Zn3Pb2S4Se (I-4m2)

This crystal was built from Cd3Hg2S4Se (I-4m2; itself a constructed crystal) by replacing Cd by Zn, then replacing Hg by Pb.

How was it computed?
Structure relaxed by r2SCAN in the program VASP. Also run on that structure: the hybrid HSE06 (VASP). Relaxed separately: PBEsol (VASP) and the machine-learned potential SevenNet-l3i5+D3(BJ).

Computing times, on virtual CPUs of a shared Intel Xeon server
Method | k-points | One run
r2SCAN (VASP) | 6×6×6 | 3 min on 4 CPUs
PBEsol (VASP) | 6×6×6 | 3 min on 1 CPU
r2SCAN-L (VASP) | 6×6×6 | 5.1 min on 2 CPUs
r2SCANh (VASP) | 3×3×3 | 1.9 min on 16 CPUs
HSE06 (VASP) | 3×3×3 | 2.8 min on 16 CPUs
SevenNet-l3i5+D3(BJ) | n/a | under 1 s on 1 CPU
One run is the wall time to compute the 10-atom cell from scratch, at fixed geometry with those k-points, plus any analysis of its bands, orbitals and charges, which differs between methods.

A machine-learned potential finds that this structure, once disturbed, distorts and gains at least 62 meV per atom. Spin-orbit coupling is left out of the properties listed below, though the crystal holds Pb. The formation energy's elemental references include the S8 molecule.

What does the calculation predict?
Method | Band gap (eV) | Formation energy (eV/atom) | Volume per atom (Å³)
r2SCAN | 0.23 | −0.691 | 25.19
HSE06 | 0.50 | n/a | n/a
PBEsol | 0.00 | −0.539 | 24.57
SevenNet-l3i5+D3(BJ) | n/a | −0.606 | 25.28

What is known of its stability?
At 0 K, SevenNet-l3i5+D3(BJ) finds it unstable, with imaginary vibration at the zone centre (down to 44i cm⁻¹).

Where are the atoms?
data_Zn3Pb2S4Se
_symmetry_space_group_name_H-M 'I-4m2'
_symmetry_Int_Tables_number 119
_cell_length_a 3.991
_cell_length_b 3.991
_cell_length_c 31.628
_cell_angle_alpha 90
_cell_angle_beta 90
_cell_angle_gamma 90
loop_
_atom_site_label
_atom_site_fract_x
_atom_site_fract_y
_atom_site_fract_z
S1 0 0.5 0.0401
S2 0.5 0 0.1202
Se1 0 0.5 0.25
Zn1 0 0 0
Zn2 0 0 0.4198
Pb1 0 0 0.1832

Zn has 4 S at 2.36 to 2.37 Å; Pb has 2 S at 2.82 and 2 Se at 2.91 Å.